Relaxed surfaces of Pb2Ag37 (P-3)

Miller indices refer to the conventional cell with roughly a = 5.0 Å, c = 32.1 Å. A slab's termination, or an adsorbate's site, needn't be the most stable one. Unless it was free, the lattice is the bulk crystal's, which may come from another functional.

A (0001) slab (37 Ag and 2 Pb atoms), relaxed in r2SCAN:
39
Lattice="5.0351 0 0 -2.5175 4.3605 0 0 0 44.1121" pbc="T T F"
Pb 0 2.907 7.251
Ag 0 0 7.881
Ag 2.518 1.454 7.883
Ag -0.828 1.471 10.216
Ag 1.658 2.908 10.216
Ag -0.83 4.342 10.216
Ag 3.36 0.006 12.579
Ag 0.843 1.447 12.579
Ag 3.349 2.907 12.579
Ag 0 2.907 14.936
Ag 0 0 14.953
Ag 2.518 1.454 14.957
Ag -0.836 1.456 17.317
Ag 1.675 2.908 17.317
Ag -0.839 4.357 17.317
Ag 3.357 0.003 19.688
Ag 0.842 1.451 19.688
Ag 3.353 2.906 19.688
Ag 0 2.907 22.05
Ag 0 0 22.056
Ag 2.518 1.454 22.062
Ag -0.836 1.455 24.424
Ag 1.676 2.909 24.424
Ag -0.84 4.357 24.424
Ag 3.356 0.004 26.795
Ag 0.843 1.452 26.795
Ag 3.354 2.905 26.795
Ag 0 0 29.159
Ag 2.518 1.454 29.176
Ag 0 2.907 29.155
Ag -0.832 1.454 31.533
Ag 1.675 2.913 31.533
Ag -0.843 4.354 31.533
Ag 3.348 0.018 33.896
Ag 0.86 1.452 33.896
Ag 3.346 2.89 33.896
Ag 0 0 36.231
Ag 0 2.907 36.229
Pb 2.518 1.454 36.861

A (0001) slab with S added as an adsorbate (111 Ag, 6 Pb and 1 S atoms), relaxed in r2SCAN with the first 63 atoms held:
118
Lattice="0 8.721 0 -7.5526 4.3605 0 0 0 44.1121" pbc="T T F"
Pb -5.035 2.907 6.001
Pb 0 2.907 6.001
Pb -2.518 7.268 6.001
Ag 0 0 6.631
Ag -2.518 1.454 6.633
Ag -2.518 4.361 6.631
Ag -5.035 5.814 6.633
Ag 0 5.814 6.633
Ag -5.035 8.721 6.631
Ag -0.828 1.471 8.966
Ag -3.377 2.908 8.966
Ag -5.865 4.342 8.966
Ag -0.83 4.342 8.966
Ag -3.346 5.831 8.966
Ag -5.895 7.269 8.966
Ag -0.86 7.269 8.966
Ag -3.348 8.703 8.966
Ag -5.863 10.192 8.966
Ag -1.686 2.907 11.329
Ag -4.192 4.367 11.329
Ag -6.71 5.808 11.329
Ag -1.675 5.808 11.329
Ag -4.203 7.267 11.329
Ag -6.71 8.727 11.329
Ag -1.675 8.727 11.329
Ag -4.192 10.168 11.329
Ag -6.721 11.628 11.329
Ag 0 0 13.703
Ag -2.518 1.454 13.707
Ag -5.035 2.907 13.686
Ag 0 2.907 13.686
Ag -2.518 4.361 13.703
Ag -5.035 5.814 13.707
Ag 0 5.814 13.707
Ag -2.518 7.268 13.686
Ag -5.035 8.721 13.703
Ag -0.836 1.456 16.067
Ag -3.36 2.908 16.067
Ag -5.874 4.357 16.067
Ag -0.839 4.357 16.067
Ag -3.354 5.816 16.067
Ag -5.878 7.269 16.067
Ag -0.843 7.269 16.067
Ag -3.356 8.717 16.067
Ag -5.871 10.177 16.067
Ag -1.682 2.906 18.438
Ag -4.195 4.364 18.438
Ag -6.711 5.812 18.438
Ag -1.676 5.812 18.438
Ag -4.199 7.266 18.438
Ag -6.713 8.724 18.438
Ag -1.678 8.724 18.438
Ag -4.193 10.172 18.438
Ag -6.717 11.627 18.438
Ag 0 0 20.806
Ag -2.518 1.454 20.812
Ag -5.035 2.907 20.8
Ag 0 2.907 20.8
Ag -2.518 4.361 20.806
Ag -5.035 5.814 20.812
Ag 0 5.814 20.812
Ag -2.518 7.268 20.8
Ag -5.035 8.721 20.806
Ag -0.835 1.457 23.188
Ag -3.359 2.911 23.184
Ag -5.877 4.36 23.183
Ag -0.839 4.359 23.186
Ag -3.355 5.818 23.186
Ag -5.879 7.271 23.183
Ag -0.841 7.272 23.186
Ag -3.357 8.719 23.185
Ag -5.873 10.178 23.184
Ag -1.682 2.91 25.567
Ag -4.197 4.366 25.563
Ag -6.709 5.816 25.568
Ag -1.677 5.816 25.561
Ag -4.2 7.271 25.564
Ag -6.712 8.727 25.567
Ag -1.678 8.728 25.567
Ag -4.193 10.177 25.559
Ag -6.715 11.632 25.566
Ag -0.001 0.009 27.943
Ag -5.033 2.909 27.937
Ag -0.002 2.91 27.939
Ag -2.52 4.368 27.939
Ag -0.003 5.82 27.944
Ag -2.519 7.272 27.935
Ag -5.032 8.73 27.942
Ag -2.519 1.459 27.953
Ag -5.033 5.82 27.951
Ag -0.831 1.462 30.331
Ag -3.353 2.92 30.32
Ag -5.877 4.364 30.313
Ag -0.841 4.366 30.32
Ag -3.347 5.823 30.321
Ag -5.877 7.28 30.313
Ag -0.84 7.279 30.321
Ag -3.352 8.723 30.321
Ag -5.881 10.183 30.32
Ag -1.689 2.886 32.703
Ag -4.201 4.389 32.67
Ag -6.676 5.824 32.704
Ag -1.671 5.826 32.699
Ag -4.203 7.259 32.673
Ag -6.73 8.74 32.69
Ag -1.686 8.763 32.704
Ag -4.195 10.184 32.662
Ag -6.73 11.629 32.692
Ag -5.03 2.964 34.992
Ag -2.506 4.343 35.009
Ag -7.545 7.323 34.999
Ag -2.508 7.316 35.011
Ag -5.034 8.692 34.992
Ag -7.544 13.051 35.007
Pb -7.541 10.191 35.663
Pb -4.993 5.828 35.902
Pb -2.55 10.19 35.879
S -7.537 5.83 37.063

A (0001) slab with S added as an adsorbate (111 Ag, 6 Pb and 1 S atoms), relaxed in r2SCAN with the first 63 atoms held:
118
Lattice="0 8.721 0 -7.5526 4.3605 0 0 0 44.1121" pbc="T T F"
Pb -5.035 2.907 6.001
Pb 0 2.907 6.001
Pb -2.518 7.268 6.001
Ag 0 0 6.631
Ag -2.518 1.454 6.633
Ag -2.518 4.361 6.631
Ag -5.035 5.814 6.633
Ag 0 5.814 6.633
Ag -5.035 8.721 6.631
Ag -0.828 1.471 8.966
Ag -3.377 2.908 8.966
Ag -5.865 4.342 8.966
Ag -0.83 4.342 8.966
Ag -3.346 5.831 8.966
Ag -5.895 7.269 8.966
Ag -0.86 7.269 8.966
Ag -3.348 8.703 8.966
Ag -5.863 10.192 8.966
Ag -1.686 2.907 11.329
Ag -4.192 4.367 11.329
Ag -6.71 5.808 11.329
Ag -1.675 5.808 11.329
Ag -4.203 7.267 11.329
Ag -6.71 8.727 11.329
Ag -1.675 8.727 11.329
Ag -4.192 10.168 11.329
Ag -6.721 11.628 11.329
Ag 0 0 13.703
Ag -2.518 1.454 13.707
Ag -5.035 2.907 13.686
Ag 0 2.907 13.686
Ag -2.518 4.361 13.703
Ag -5.035 5.814 13.707
Ag 0 5.814 13.707
Ag -2.518 7.268 13.686
Ag -5.035 8.721 13.703
Ag -0.836 1.456 16.067
Ag -3.36 2.908 16.067
Ag -5.874 4.357 16.067
Ag -0.839 4.357 16.067
Ag -3.354 5.816 16.067
Ag -5.878 7.269 16.067
Ag -0.843 7.269 16.067
Ag -3.356 8.717 16.067
Ag -5.871 10.177 16.067
Ag -1.682 2.906 18.438
Ag -4.195 4.364 18.438
Ag -6.711 5.812 18.438
Ag -1.676 5.812 18.438
Ag -4.199 7.266 18.438
Ag -6.713 8.724 18.438
Ag -1.678 8.724 18.438
Ag -4.193 10.172 18.438
Ag -6.717 11.627 18.438
Ag 0 0 20.806
Ag -2.518 1.454 20.812
Ag -5.035 2.907 20.8
Ag 0 2.907 20.8
Ag -2.518 4.361 20.806
Ag -5.035 5.814 20.812
Ag 0 5.814 20.812
Ag -2.518 7.268 20.8
Ag -5.035 8.721 20.806
Ag -0.837 1.454 23.192
Ag -3.359 2.907 23.188
Ag -5.875 4.359 23.192
Ag -0.839 4.359 23.188
Ag -3.355 5.815 23.188
Ag -5.877 7.267 23.184
Ag -0.841 7.269 23.192
Ag -3.354 8.719 23.184
Ag -5.874 10.177 23.184
Ag -1.683 2.909 25.572
Ag -4.192 4.364 25.572
Ag -6.709 5.814 25.572
Ag -1.677 5.809 25.572
Ag -4.198 7.266 25.56
Ag -6.713 8.724 25.56
Ag -1.681 8.725 25.572
Ag -4.194 10.173 25.56
Ag -6.715 11.624 25.572
Ag 0 0 27.94
Ag -5.028 2.906 27.941
Ag -0.003 2.914 27.941
Ag -2.522 7.262 27.941
Ag -5.035 8.721 27.931
Ag -2.522 1.461 27.955
Ag -2.518 4.361 27.979
Ag -5.026 5.814 27.955
Ag -0.004 5.806 27.955
Ag -0.842 1.464 30.307
Ag -5.864 4.357 30.307
Ag -5.872 7.276 30.301
Ag -0.847 7.26 30.307
Ag -3.365 8.718 30.301
Ag -5.868 10.168 30.301
Ag -3.36 2.914 30.369
Ag -0.844 4.354 30.369
Ag -3.349 5.813 30.369
Ag -6.675 5.845 32.63
Ag -1.725 8.739 32.63
Ag -6.706 11.579 32.63
Ag -4.212 7.267 32.708
Ag -6.705 8.735 32.708
Ag -4.188 10.16 32.708
Ag -1.702 2.882 32.765
Ag -4.206 4.393 32.765
Ag -1.645 5.806 32.765
Ag 0 0 34.75
Ag -7.535 7.266 35.004
Ag -2.525 7.283 35.004
Ag -5.045 11.613 35.004
Ag -2.518 4.361 35.137
Ag -5.035 8.721 35.11
Pb -2.404 1.397 36.063
Pb -5.141 5.744 36.063
Pb -0.008 5.941 36.063
S 0 0 37.195
